Relaxed point defects in Hf3ZrO8 (P1)

Each is one defect in a periodic cell, named by the atoms that it adds and removes. Nearby atoms may have rearranged, and its site needn't be the most stable one. Unless it was free, the lattice is the bulk crystal's, which may come from another functional.

Sb in place of one Hf atom (Hf23O64SbZr8, charge +1), loosely relaxed in r2SCAN:
96
Lattice="-0.0023 -0.0165 10.5124 10.0809 -0.0064 5.2557 -0.0294 10.1297 5.2562" pbc="T T T"
O 0.966 0.727 1.757
O 1.714 3.182 3.188
O 4.004 1.305 3.666
O 1.679 0.745 4.407
O 6.718 0.735 4.388
O 1.682 5.783 4.391
Sb 2.667 2.465 4.843
Hf -0.01 5.084 5.239
Hf 5.035 5.074 5.275
O 1.095 3.215 5.772
O 6.061 3.279 5.813
O 1.004 8.343 5.808
O 3.642 1.346 6.212
O 8.709 1.279 6.287
O 3.673 6.353 6.287
O 3.697 3.814 6.522
O 0.964 0.711 7.013
O 5.975 0.724 7.007
O 0.975 5.797 6.996
O 6.011 5.803 7.013
Hf 10.053 2.521 7.528
Hf 5.039 2.555 7.549
Hf 5.025 7.606 7.54
Hf 0.008 2.508 7.561
Zr 2.643 10.111 7.821
Zr 7.702 -0.003 7.871
Zr 2.674 5.076 7.877
Zr 7.715 5.071 7.872
O 1.676 3.236 8.435
O 6.735 3.231 8.428
O 1.656 8.315 8.431
O 6.709 8.3 8.431
O 4.037 1.264 8.893
O 9.094 1.263 8.928
O 4.051 6.347 8.935
O 9.1 6.335 8.938
O 9.121 3.79 9.124
O 4.039 8.878 9.116
O 4.064 3.791 9.151
O 6.717 0.731 9.648
O 1.668 0.725 9.653
O 1.671 5.799 9.657
O 6.72 5.784 9.651
Hf 2.685 2.529 10.163
Hf 7.742 2.532 10.161
Hf 2.67 7.607 10.165
Hf 7.71 7.595 10.167
Hf -0.01 5.056 10.509
Hf 5.032 5.071 10.515
Hf 5.026 10.116 10.498
Hf 10.041 10.122 10.506
O 1.034 3.271 11.093
O 6.084 3.276 11.07
O 0.998 8.335 11.064
O 6.035 8.338 11.057
O 3.68 1.263 11.515
O 8.707 1.262 11.542
O 3.66 6.35 11.544
O 8.71 6.334 11.534
O 8.801 3.783 11.741
O 3.669 8.889 11.743
O 8.704 8.856 11.745
O 3.71 3.794 11.771
O 5.997 0.713 12.273
O 0.963 5.781 12.278
O 6.015 5.803 12.263
Hf 5.056 2.516 12.766
Hf 5.012 7.599 12.794
Hf 10.054 7.592 12.793
Zr 7.719 -0.012 13.124
Zr 2.67 5.071 13.122
Zr 7.717 5.056 13.121
Zr 2.625 10.112 13.136
O 6.707 3.233 13.686
O 1.664 8.282 13.686
O 6.695 8.298 13.686
O 9.093 1.26 14.184
O 4.059 6.305 14.179
O 9.086 6.326 14.177
O 9.096 3.779 14.394
O 4.03 8.84 14.388
O 9.068 8.851 14.385
O 3.992 3.752 14.464
O 6.719 5.771 14.905
Hf 7.72 2.533 15.425
Hf 2.666 7.577 15.425
Hf 7.705 7.579 15.42
Hf 5.01 10.109 15.745
Hf 10.022 10.108 15.772
O 6.038 8.326 16.315
O 8.712 6.328 16.796
O 8.725 3.778 17
O 3.666 8.846 16.994
O 8.705 8.848 16.998
Hf 10.055 7.586 18.046
O 9.077 8.844 19.64

Sb in place of one Hf atom (Hf23O64SbZr8, atomic moments summing to 0.9 μB), loosely relaxed in r2SCAN:
96
Lattice="-0.0023 -0.0165 10.5124 10.0809 -0.0064 5.2557 -0.0294 10.1297 5.2562" pbc="T T T"
O 0.971 0.711 1.774
Zr 2.711 0.004 2.625
O 1.682 3.224 3.153
O 4.069 1.281 3.669
O 1.698 0.718 4.391
O 6.718 0.719 4.39
O 1.681 5.787 4.39
Hf 2.68 2.54 4.9
Hf 0.001 0.004 5.243
Hf 5.044 0.002 5.246
Hf -0.014 5.071 5.244
Sb 0.054 10.052 5.291
O 1.01 3.273 5.785
O 6.05 3.26 5.792
O 1.017 8.298 5.806
O 3.671 1.276 6.273
O 8.651 1.317 6.34
O 3.673 6.34 6.269
O 3.683 3.793 6.482
O 0.971 0.724 7.016
O 5.991 0.705 7.015
O 0.959 5.785 7.011
O 6.006 5.795 7.002
Hf 5.037 2.53 7.528
Hf 10.052 2.544 7.529
Hf 5.024 7.6 7.524
Zr 2.689 -0.005 7.843
Zr 7.722 0.017 7.869
Zr 2.671 5.061 7.862
Zr 7.713 5.076 7.861
O 1.681 3.217 8.42
O 6.725 3.228 8.412
O 1.673 8.289 8.419
O 6.711 8.285 8.416
O 4.058 1.273 8.923
O 9.111 1.272 8.932
O 4.047 6.339 8.916
O 9.093 6.339 8.923
O 4.057 3.796 9.121
O 9.098 3.798 9.116
O 4.046 8.863 9.115
O 6.725 0.721 9.642
O 1.675 5.779 9.647
O 6.718 5.782 9.648
O 1.761 0.675 9.662
Hf 2.69 2.541 10.162
Hf 7.726 2.536 10.156
Hf 2.675 7.593 10.158
Hf 7.706 7.593 10.155
Hf 5.033 0.002 10.497
Hf 5.026 5.061 10.498
O 1.005 3.246 11.048
O 6.047 3.263 11.048
O 6.039 8.325 11.046
O 1.005 8.328 11.054
O 3.675 1.274 11.542
O 8.722 1.271 11.499
O 3.664 6.334 11.53
O 8.705 6.339 11.537
O 3.678 3.791 11.73
O 8.713 3.795 11.73
O 8.722 8.847 11.749
O 3.669 8.85 11.729
O 6.012 0.733 12.252
O 0.961 5.783 12.261
O 6.001 5.788 12.255
Hf 5.03 2.534 12.785
Hf 10.061 2.536 12.778
Hf -0.019 7.598 12.779
Hf 5.029 7.596 12.78
Hf 10.057 7.572 12.821
Zr 7.718 0.002 13.104
Zr 2.661 5.055 13.119
Zr 7.702 5.064 13.124
O 6.701 3.249 13.679
O 1.674 8.281 13.678
O 6.72 8.278 13.667
O 9 1.332 14.085
O 4.048 6.328 14.171
O 9.085 6.333 14.189
O 4.045 3.786 14.377
O 9.097 3.806 14.376
O 4.062 8.851 14.364
O 9.086 8.857 14.381
O 6.711 5.784 14.906
Hf 7.732 2.511 15.401
Hf 2.708 7.575 15.392
Hf 7.707 7.6 15.417
Hf 5.034 5.035 15.756
Hf 10.063 5.053 15.758
O 6.038 8.335 16.309
O 8.706 6.342 16.79
O 8.727 3.805 16.988
O 3.667 8.851 16.982
O 8.71 8.857 16.983
O 9.079 8.837 19.608

Sb in place of one Hf atom (Hf23O64SbZr8, charge -1), loosely relaxed in r2SCAN:
96
Lattice="-0.0023 -0.0165 10.5124 10.0809 -0.0064 5.2557 -0.0294 10.1297 5.2562" pbc="T T T"
O 0.986 0.741 1.752
O 1.651 3.266 3.108
O 4.108 1.216 3.641
O 1.655 0.618 4.369
O 6.743 0.702 4.419
O 1.67 5.785 4.413
Sb 2.54 2.481 4.915
Hf 5.037 -0.002 5.268
Hf 5.012 5.046 5.264
O 0.823 3.268 5.808
O 6.066 3.256 5.8
O 0.998 8.337 5.812
O 8.73 1.278 6.293
O 3.658 6.37 6.29
O 3.745 1.203 6.404
O 3.827 3.901 6.632
O 0.986 0.746 6.997
O 6.076 0.728 7.014
O 0.952 5.785 7.02
O 6.03 5.836 7.012
Hf 10.053 2.541 7.525
Hf -0.019 7.592 7.546
Hf 5.021 7.604 7.539
Hf 5.038 2.529 7.563
Zr 2.701 0.016 7.885
Zr 7.736 0 7.886
Zr 2.681 5.079 7.886
Zr 7.705 5.08 7.879
Zr 2.67 10.12 7.861
O 1.691 3.213 8.402
O 6.721 3.242 8.444
O 1.687 8.25 8.416
O 6.708 8.296 8.436
O 9.109 1.278 8.95
O 4.059 6.333 8.94
O 9.078 6.348 8.934
O 4.078 1.283 8.981
O 9.075 3.809 9.126
O 4.041 8.841 9.142
O 4.042 3.79 9.176
O 1.692 0.705 9.654
O 6.74 0.72 9.662
O 1.678 5.775 9.676
O 6.714 5.786 9.67
Hf 2.678 2.536 10.179
Hf 7.724 2.547 10.184
Hf 2.668 7.595 10.178
Hf 7.707 7.606 10.173
Hf 0.004 -0.011 10.517
Hf 5.047 0.012 10.522
Hf -0.012 5.062 10.519
Hf 5.018 5.054 10.516
Hf 10.045 5.075 10.514
O 0.975 3.246 11.032
O 6.032 3.256 11.064
O 0.985 8.32 11.064
O 6.036 8.328 11.068
O 3.672 1.274 11.553
O 8.7 1.273 11.567
O 3.667 6.329 11.551
O 8.695 6.352 11.551
O 3.644 3.785 11.722
O 3.653 8.829 11.746
O 8.648 3.809 11.753
O 8.714 8.863 11.754
O 6.026 0.706 12.266
O 0.963 5.787 12.273
O 5.993 5.787 12.283
Hf 5.019 2.544 12.809
Hf 10.041 2.542 12.815
Hf -0.015 7.587 12.802
Hf 5.017 7.599 12.801
Zr 7.71 -0.002 13.147
Zr 2.697 5.065 13.139
Zr 7.691 5.06 13.146
O 6.773 3.164 13.668
O 1.669 8.283 13.684
O 6.714 8.278 13.688
O 9.109 1.25 14.203
O 4.222 3.893 14.236
O 9.085 6.327 14.194
O 4.024 6.383 14.201
O 9.102 3.789 14.39
O 9.085 8.843 14.401
O 4.047 8.88 14.387
O 6.713 5.766 14.929
Hf 7.722 2.515 15.426
Hf 2.675 7.6 15.422
Hf 7.699 7.578 15.433
Hf 10.014 10.107 15.798
O 6.038 8.328 16.317
O 8.71 6.333 16.802
O 8.706 3.789 17.001
O 8.701 8.849 17.017
O 3.674 8.856 16.995
O 9.085 8.843 19.654

Sb in place of one Hf atom (Hf23O64SbZr8, charge +1), loosely relaxed in HSE06:
96
Lattice="-0.0023 -0.0165 10.5124 10.0809 -0.0064 5.2557 -0.0294 10.1297 5.2562" pbc="T T T"
O 0.977 0.736 1.733
O 1.686 3.173 3.161
O 3.965 1.289 3.597
O 3.918 3.756 4.066
O 1.645 0.722 4.372
O 6.689 0.76 4.355
O 1.663 5.808 4.377
Sb 2.616 2.404 4.767
Hf 5.051 -0.007 5.235
Hf -0.002 5.08 5.244
Hf 5.037 5.061 5.313
O 1.183 3.248 5.788
O 6.095 3.296 5.836
O 1.016 8.356 5.815
O 3.648 1.409 6.151
O 8.706 1.265 6.266
O 3.68 6.371 6.282
O 3.845 3.913 6.69
O 0.971 0.713 6.994
O 5.983 0.731 6.983
O 0.987 5.802 6.991
O 6.051 5.849 7.005
Hf 10.037 2.506 7.516
Hf 5.027 7.604 7.541
Hf 0.018 2.492 7.565
Hf 5.058 2.555 7.577
Zr 2.632 10.077 7.787
Zr 2.679 5.068 7.895
Zr 7.719 5.07 7.874
O 1.663 3.248 8.449
O 1.646 8.316 8.431
O 6.7 8.322 8.441
O 6.731 3.268 8.451
O 9.074 1.248 8.903
O 4.009 1.252 8.856
O 4.049 6.343 8.931
O 9.088 6.328 8.928
O 9.125 3.777 9.138
O 4.025 8.876 9.117
O 4.041 3.777 9.238
O 1.65 0.728 9.634
O 6.699 0.755 9.615
O 6.71 5.799 9.645
O 1.658 5.82 9.664
Hf 2.67 2.511 10.171
Hf 7.747 2.522 10.16
Hf 2.668 7.599 10.164
Hf 7.7 7.586 10.172
Hf -0.005 5.049 10.508
Hf 5.039 5.067 10.534
Hf 10.039 10.109 10.502
O 1.034 3.281 11.092
O 6.113 3.293 11.085
O 1.005 8.341 11.07
O 6.04 8.36 11.064
O 3.703 1.253 11.478
O 8.718 1.251 11.522
O 8.72 6.324 11.524
O 3.665 6.353 11.545
O 3.675 8.911 11.748
O 3.74 3.793 11.843
O 8.833 3.773 11.759
O 8.71 8.846 11.754
O 6.027 0.72 12.238
O 0.98 5.784 12.279
O 6.037 5.83 12.258
Hf 5.078 2.485 12.754
Hf -0.021 7.577 12.792
Hf 5.008 7.595 12.793
Hf 10.053 7.573 12.791
Zr 7.712 5.046 13.126
Zr 2.666 5.066 13.135
Zr 2.61 10.103 13.129
Zr 7.661 10.109 13.117
O 6.678 3.26 13.702
O 1.653 8.3 13.691
O 6.677 8.314 13.694
O 9.081 1.253 14.161
O 4.052 6.286 14.17
O 9.071 6.315 14.161
O 9.079 3.774 14.406
O 4.022 8.828 14.387
O 9.048 8.836 14.392
O 6.713 5.777 14.899
Hf 7.713 2.528 15.423
Hf 2.668 7.569 15.424
Hf 7.694 7.558 15.421
Hf 5.018 10.099 15.727
Hf 10.004 10.078 15.77
O 6.049 8.346 16.32
O 8.731 6.322 16.786
O 8.73 3.776 17.014
O 3.679 8.846 16.989
O 8.711 8.837 17.014
Zr 7.69 10.103 18.377
O 9.063 8.836 19.648

Sb in place of one Hf atom (Hf23O64SbZr8, atomic moments summing to 0.9 μB), loosely relaxed in HSE06:
96
Lattice="-0.0023 -0.0165 10.5124 10.0809 -0.0064 5.2557 -0.0294 10.1297 5.2562" pbc="T T T"
O 0.99 0.74 1.753
O 1.681 3.226 3.159
O 4.03 1.262 3.656
O 1.659 0.696 4.384
O 6.718 0.73 4.399
O 1.67 5.791 4.395
Sb 2.601 2.444 4.862
Hf 5.021 5.047 5.275
O 0.961 3.24 5.796
O 6.072 3.274 5.816
O 1.007 8.348 5.819
O 3.688 1.271 6.303
O 8.728 1.273 6.29
O 3.678 6.361 6.285
O 3.781 3.868 6.596
O 0.984 0.732 7.006
O 6.031 0.731 7.013
O 0.98 5.798 7.005
O 6.04 5.834 7.005
Hf 10.052 2.521 7.527
Hf -0.023 7.585 7.543
Hf 5.025 7.597 7.539
Hf 5.038 2.538 7.557
Zr 2.653 10.103 7.846
Zr 2.678 -0.003 7.889
Zr 7.716 -0.011 7.888
Zr 2.682 5.069 7.889
Zr 7.709 5.066 7.883
O 1.677 3.238 8.429
O 6.717 3.253 8.448
O 1.661 8.298 8.435
O 6.699 8.313 8.447
O 4.045 1.272 8.932
O 9.087 1.267 8.934
O 4.043 6.34 8.931
O 9.078 6.336 8.93
O 9.089 3.795 9.137
O 4.028 8.861 9.142
O 4.043 3.792 9.177
O 1.671 0.724 9.648
O 6.718 0.739 9.65
O 1.667 5.798 9.66
O 6.71 5.798 9.653
Hf 2.682 2.527 10.173
Hf 7.73 2.533 10.177
Hf 2.668 7.594 10.174
Hf 7.71 7.593 10.175
Hf 5.044 -0.006 10.516
Hf -0.007 5.051 10.521
Hf 5.028 5.058 10.521
Hf 10.065 5.064 10.514
Hf 5.017 10.117 10.522
Hf 10.05 10.118 10.519
O 1.009 3.265 11.072
O 6.063 3.279 11.08
O 0.998 8.336 11.074
O 6.043 8.342 11.073
O 3.685 1.268 11.537
O 3.674 6.337 11.546
O 8.715 6.337 11.54
O 8.71 1.262 11.553
O 3.681 3.79 11.751
O 8.737 3.792 11.761
O 3.671 8.858 11.76
O 8.717 8.858 11.768
O 6.02 0.724 12.273
O 0.98 5.79 12.274
O 6.016 5.802 12.272
Hf 5.032 2.535 12.797
Hf 10.069 2.514 12.816
Hf -0.017 7.58 12.799
Hf 5.016 7.593 12.8
Zr 7.708 -0.014 13.146
Zr 7.703 5.046 13.14
Zr 2.69 5.06 13.14
O 6.74 3.21 13.684
O 1.658 8.299 13.697
O 6.694 8.303 13.7
O 9.087 1.25 14.187
O 4.025 6.349 14.184
O 9.072 6.322 14.178
O 4.109 3.817 14.34
O 9.092 3.781 14.403
O 9.062 8.846 14.408
O 4.027 8.863 14.4
O 6.706 5.777 14.909
Hf 7.721 2.516 15.427
Hf 2.672 7.582 15.425
Hf 7.699 7.567 15.429
Hf 10.015 10.098 15.797
O 6.047 8.342 16.327
O 8.724 6.326 16.797
O 8.724 3.783 17.016
O 8.712 8.848 17.026
O 3.678 8.852 17.008
O 9.068 8.841 19.661

Sb in place of one Hf atom (Hf23O64SbZr8, charge -1), loosely relaxed in HSE06:
96
Lattice="-0.0023 -0.0165 10.5124 10.0809 -0.0064 5.2557 -0.0294 10.1297 5.2562" pbc="T T T"
O 1.002 0.749 1.744
O 1.64 3.273 3.123
O 4.093 1.209 3.629
O 1.64 0.65 4.359
O 6.731 0.717 4.406
O 1.663 5.793 4.401
Sb 2.522 2.462 4.903
Hf 5.037 -0.006 5.272
Hf 5.015 5.033 5.265
Hf -0.019 10.126 5.262
O 0.829 3.269 5.809
O 6.076 3.265 5.806
O 1.006 8.347 5.819
O 8.741 1.27 6.283
O 3.67 6.365 6.279
O 3.754 1.189 6.407
O 3.845 3.906 6.649
O 6.09 0.737 7.005
O 0.998 0.752 6.993
O 0.968 5.793 7.011
O 6.048 5.847 7.003
Hf 10.051 2.527 7.519
Hf -0.016 7.583 7.545
Hf 5.024 7.593 7.535
Hf 5.041 2.518 7.562
Zr 2.701 0.01 7.889
Zr 7.732 -0.011 7.889
Zr 2.683 5.068 7.891
Zr 7.702 5.069 7.881
Zr 2.672 10.112 7.863
O 1.682 3.229 8.409
O 1.675 8.271 8.427
O 6.697 8.311 8.444
O 6.71 3.257 8.455
O 9.093 1.274 8.935
O 4.046 6.332 8.928
O 9.065 6.343 8.921
O 4.066 1.279 8.972
O 9.065 3.805 9.135
O 4.028 3.79 9.188
O 4.028 8.84 9.151
O 1.682 0.718 9.644
O 6.729 0.734 9.652
O 1.668 5.789 9.663
O 6.705 5.799 9.658
Hf 2.679 2.527 10.18
Hf 7.721 2.538 10.184
Hf 2.667 7.588 10.178
Hf 7.706 7.598 10.174
Hf 5.048 0.007 10.526
Hf 5.022 5.047 10.517
Hf -0.009 5.056 10.521
Hf 10.045 5.071 10.515
O 0.986 3.259 11.043
O 6.04 3.27 11.074
O 0.994 8.334 11.071
O 6.045 8.34 11.076
O 3.681 1.268 11.548
O 3.679 6.323 11.54
O 8.706 6.347 11.543
O 8.708 1.266 11.558
O 3.648 3.781 11.729
O 8.659 3.804 11.764
O 3.661 8.824 11.757
O 8.724 8.86 11.77
O 6.04 0.72 12.26
O 0.981 5.798 12.264
O 6.011 5.799 12.274
Hf 5.017 2.54 12.812
Hf 10.043 2.53 12.812
Hf -0.01 7.577 12.8
Hf 5.017 7.591 12.799
Zr 7.691 5.047 13.148
Zr 2.703 5.058 13.141
Zr 7.706 -0.012 13.15
O 6.768 3.179 13.676
O 1.657 8.3 13.693
O 6.702 8.294 13.698
O 9.094 1.244 14.189
O 4.222 3.899 14.23
O 9.071 6.322 14.181
O 4.008 6.385 14.185
O 9.095 3.784 14.398
O 9.071 8.841 14.414
O 4.034 8.878 14.397
O 6.704 5.778 14.916
Hf 7.722 2.506 15.424
Hf 2.674 7.591 15.42
Hf 7.697 7.569 15.433
Hf 10.014 10.1 15.803
O 6.047 8.341 16.324
O 8.721 6.328 16.794
O 8.717 3.787 17.013
O 8.712 8.847 17.033
O 3.683 8.854 17.008
O 9.071 8.839 19.666

As in place of one Zr atom (AsHf24O64Zr7, charge +1), loosely relaxed in r2SCAN:
96
Lattice="-0.0023 -0.0165 10.5124 10.0809 -0.0064 5.2557 -0.0294 10.1297 5.2562" pbc="T T T"
O 1.276 0.628 1.832
Hf 0.029 2.541 2.293
O 1.668 3.26 3.178
O 3.761 1.21 3.317
O 1.728 0.559 4.361
O 6.684 0.775 4.381
O 1.659 5.793 4.39
Hf 2.683 2.498 4.852
Hf -0.014 5.035 5.246
Hf 5.009 5.076 5.265
O 1.023 3.229 5.761
O 6.105 3.335 5.813
O 0.962 8.286 5.813
O 3.779 1.272 6.118
O 8.887 1.239 6.282
O 3.65 6.438 6.308
O 3.671 3.818 6.466
O 3.558 9.116 6.723
O 1.017 0.75 6.948
O 6.108 0.76 6.978
O 0.969 5.79 7.004
O 5.976 5.838 7.022
Hf 0.009 2.524 7.531
Hf 5.044 2.544 7.49
Hf 4.982 7.667 7.577
Zr 7.758 -0.004 7.887
Zr 7.671 5.048 7.854
Zr 2.68 5.088 7.872
As 2.541 9.973 8.086
O 6.721 3.223 8.427
O 1.678 3.27 8.397
O 1.661 8.379 8.416
O 6.642 8.354 8.494
O 4.037 1.245 8.747
O 9.159 1.24 8.926
O 9.064 6.32 8.918
O 4.033 6.389 8.959
O 4.076 3.811 9.111
O 9.101 3.772 9.118
O 3.905 8.936 9.194
O 1.681 0.733 9.634
O 6.74 0.749 9.639
O 1.638 5.841 9.631
O 6.707 5.797 9.643
Hf 2.696 2.54 10.122
Hf 7.734 2.536 10.169
Hf 2.65 7.572 10.248
Hf 7.716 7.571 10.173
Hf 5.061 0.011 10.474
Hf 5.029 5.071 10.515
Hf 5.092 10.053 10.553
O 1.04 3.258 11.07
O 6.119 3.347 11.081
O 0.98 8.321 11.081
O 6.04 8.31 11.103
O 3.933 1.449 11.243
O 8.727 1.256 11.531
O 8.71 6.316 11.534
O 3.659 6.344 11.562
O 3.69 3.832 11.74
O 8.761 3.778 11.749
O 3.693 8.841 11.816
O 8.7 8.829 11.77
O 6.064 0.724 12.25
O 0.971 5.795 12.256
O 6.007 5.818 12.275
Hf 5.017 2.492 12.715
Hf 10.017 7.55 12.799
Hf 5.012 7.568 12.86
Zr 7.722 0.008 13.132
Zr 2.662 5.034 13.117
Zr 7.677 5.007 13.122
Zr 2.635 10.105 13.108
O 6.739 3.192 13.684
O 1.618 8.299 13.697
O 6.661 8.345 13.737
O 9.105 1.243 14.169
O 4.021 6.288 14.2
O 9.041 6.307 14.179
O 4.089 3.7 14.391
O 9.1 3.767 14.4
O 9.062 8.817 14.407
O 3.981 8.828 14.48
O 6.672 5.795 14.897
Hf 7.748 2.511 15.424
Hf 2.601 7.559 15.421
Hf 7.66 7.566 15.439
Hf 10.059 5.034 15.764
Hf 0.034 10.056 15.751
Hf 10.012 10.083 15.777
O 5.961 8.316 16.357
O 8.691 6.306 16.787
O 8.747 3.755 17.016
O 8.678 8.834 17.014
Hf 10.03 7.558 18.056
O 9.071 8.833 19.664

As in place of one Zr atom (AsHf24O64Zr7, charge -1), loosely relaxed in r2SCAN:
96
Lattice="-0.0023 -0.0165 10.5124 10.0809 -0.0064 5.2557 -0.0294 10.1297 5.2562" pbc="T T T"
O 0.882 0.621 1.842
O 1.696 3.216 3.167
O 4.257 1.411 3.858
O 1.686 0.688 4.368
O 6.804 0.672 4.428
O 1.678 5.789 4.398
Hf 2.757 2.54 4.889
Hf 5.022 0.025 5.216
Hf 0.007 5.055 5.25
O 1.04 3.261 5.798
O 6.076 3.287 5.806
O 0.973 8.306 5.794
O 3.642 1.271 6.317
O 8.749 1.281 6.287
O 3.649 6.323 6.292
O 3.704 3.79 6.487
O 0.973 0.723 6.997
O 6.026 0.744 6.997
O 0.965 5.804 7.015
O 6.005 5.819 7.015
Hf 0.01 2.528 7.531
Hf 5.037 2.528 7.537
Hf 4.973 7.658 7.528
Hf 10.067 2.55 7.558
Zr 2.693 0.01 7.866
Zr 7.713 0.012 7.877
Zr 2.674 5.064 7.869
Zr 7.697 5.078 7.863
As 2.297 10.077 7.992
O 1.684 3.235 8.425
O 6.727 3.232 8.426
O 6.718 8.287 8.418
O 1.616 8.397 8.425
O 4.043 1.278 8.886
O 9.099 1.271 8.943
O 4.029 6.334 8.916
O 9.089 6.327 8.91
O 4.07 3.798 9.136
O 9.103 3.786 9.134
O 4.099 8.81 9.167
O 6.717 0.735 9.647
O 1.661 5.823 9.636
O 1.695 0.705 9.69
O 6.713 5.782 9.653
Hf 2.716 2.533 10.176
Hf 7.714 2.531 10.173
Hf 2.718 7.618 10.173
Hf 7.695 7.595 10.152
Hf 5.012 -0.01 10.527
Hf -0.003 5.048 10.505
Hf 5.033 5.061 10.524
O 1.015 3.233 11.072
O 6.091 3.316 11.079
O 1.017 8.334 11.056
O 6.055 8.32 11.071
O 3.832 1.386 11.422
O 8.712 1.266 11.54
O 8.705 6.328 11.523
O 3.671 6.364 11.542
O 3.67 8.876 11.734
O 8.687 8.853 11.742
O 3.681 3.831 11.758
O 8.751 3.785 11.753
O 6.042 0.71 12.288
O 0.972 5.776 12.261
O 6.005 5.805 12.28
Hf 5.004 2.48 12.802
Hf -0.001 7.579 12.793
Hf 5.028 7.627 12.785
Hf 10.009 7.578 12.758
Zr 7.726 -0.018 13.137
Zr 7.691 5.03 13.122
Zr 2.688 5.088 13.143
O 6.732 3.197 13.684
O 1.673 8.289 13.684
O 6.717 8.299 13.686
O 9.127 1.254 14.179
O 9.075 6.316 14.16
O 4.056 6.372 14.196
O 4.063 8.883 14.333
O 9.101 3.775 14.398
O 4.037 3.857 14.386
O 9.075 8.849 14.387
O 6.716 5.774 14.908
Hf 7.73 2.504 15.419
Hf 2.703 7.624 15.43
Hf 7.707 7.58 15.421
Hf 5.032 5.066 15.781
Hf -0.032 10.091 15.751
Hf 10.016 10.103 15.789
O 6.083 8.334 16.33
O 8.719 6.323 16.777
O 3.695 8.8 16.882
O 8.733 3.784 17.013
O 8.735 8.843 17.008
O 9.092 8.829 19.643

As in place of one Zr atom (AsHf24O64Zr7, atomic moments summing to 0.9 μB), loosely relaxed in r2SCAN:
96
Lattice="-0.0023 -0.0165 10.5124 10.0809 -0.0064 5.2557 -0.0294 10.1297 5.2562" pbc="T T T"
O 1.025 0.594 1.829
Hf 0.013 2.554 2.304
O 1.709 3.216 3.171
O 4.182 1.351 3.775
O 1.751 0.617 4.346
O 6.792 0.695 4.431
O 1.678 5.795 4.4
Hf 2.756 2.541 4.884
Hf 5.034 0.032 5.229
Hf 0.004 5.052 5.247
O 1.037 3.244 5.781
O 6.079 3.298 5.806
O 0.954 8.286 5.789
O 3.677 1.285 6.3
O 8.821 1.269 6.294
O 3.654 6.376 6.296
O 3.695 3.813 6.479
O 0.996 0.728 6.964
O 6.05 0.757 6.99
O 0.96 5.792 7.014
O 5.996 5.825 7.02
Hf 0.017 2.532 7.528
Hf 5.045 2.549 7.531
Hf 4.981 7.655 7.543
Zr 2.695 0.017 7.871
Zr 7.729 0.014 7.878
Zr 2.672 5.076 7.875
Zr 7.696 5.072 7.861
As 2.387 9.96 8.018
O 1.692 3.243 8.419
O 6.738 3.228 8.429
O 6.693 8.306 8.427
O 1.632 8.35 8.408
O 4.063 1.281 8.883
O 9.136 1.258 8.942
O 9.082 6.328 8.915
O 4.037 6.36 8.939
O 4.076 3.812 9.13
O 9.117 3.782 9.123
O 3.992 8.874 9.139
O 1.657 5.822 9.643
O 1.698 0.716 9.667
O 6.734 0.735 9.651
O 6.718 5.784 9.65
Hf 2.718 2.543 10.174
Hf 7.73 2.537 10.176
Hf 2.692 7.592 10.212
Hf 7.689 7.597 10.155
Hf 5.024 0.02 10.518
Hf -0.014 5.047 10.507
Hf 5.04 5.067 10.526
O 6.016 8.321 11.047
O 1.027 3.243 11.075
O 6.1 3.318 11.081
O 0.994 8.317 11.052
O 3.82 1.386 11.428
O 8.723 1.264 11.539
O 8.7 6.327 11.524
O 3.665 6.358 11.556
O 8.755 3.785 11.748
O 8.677 8.849 11.737
O 3.668 8.876 11.749
O 3.69 3.833 11.752
O 6.045 0.714 12.277
O 0.967 5.78 12.265
O 6.006 5.814 12.279
Hf 5.008 2.494 12.795
Hf -0.022 7.578 12.793
Hf 5.022 7.619 12.801
Hf 9.989 7.563 12.76
Zr 7.727 0 13.139
Zr 7.686 5.02 13.125
Zr 2.681 5.076 13.14
O 6.739 3.19 13.691
O 1.657 8.298 13.681
O 6.702 8.314 13.688
O 9.133 1.252 14.175
O 9.06 6.314 14.168
O 4.044 6.364 14.197
O 4.056 3.836 14.387
O 9.103 3.773 14.399
O 9.073 8.839 14.381
O 4.036 8.877 14.386
O 6.704 5.783 14.906
Hf 7.742 2.505 15.43
Hf 2.664 7.615 15.427
Hf 7.685 7.581 15.422
Hf -0.007 10.079 15.74
Hf 5.024 5.079 15.778
Hf 10.022 10.096 15.778
O 6.005 8.319 16.32
O 8.706 6.324 16.78
O 8.739 3.775 17.016
O 8.709 8.849 16.993
O 3.599 8.903 17.003
O 9.083 8.832 19.638
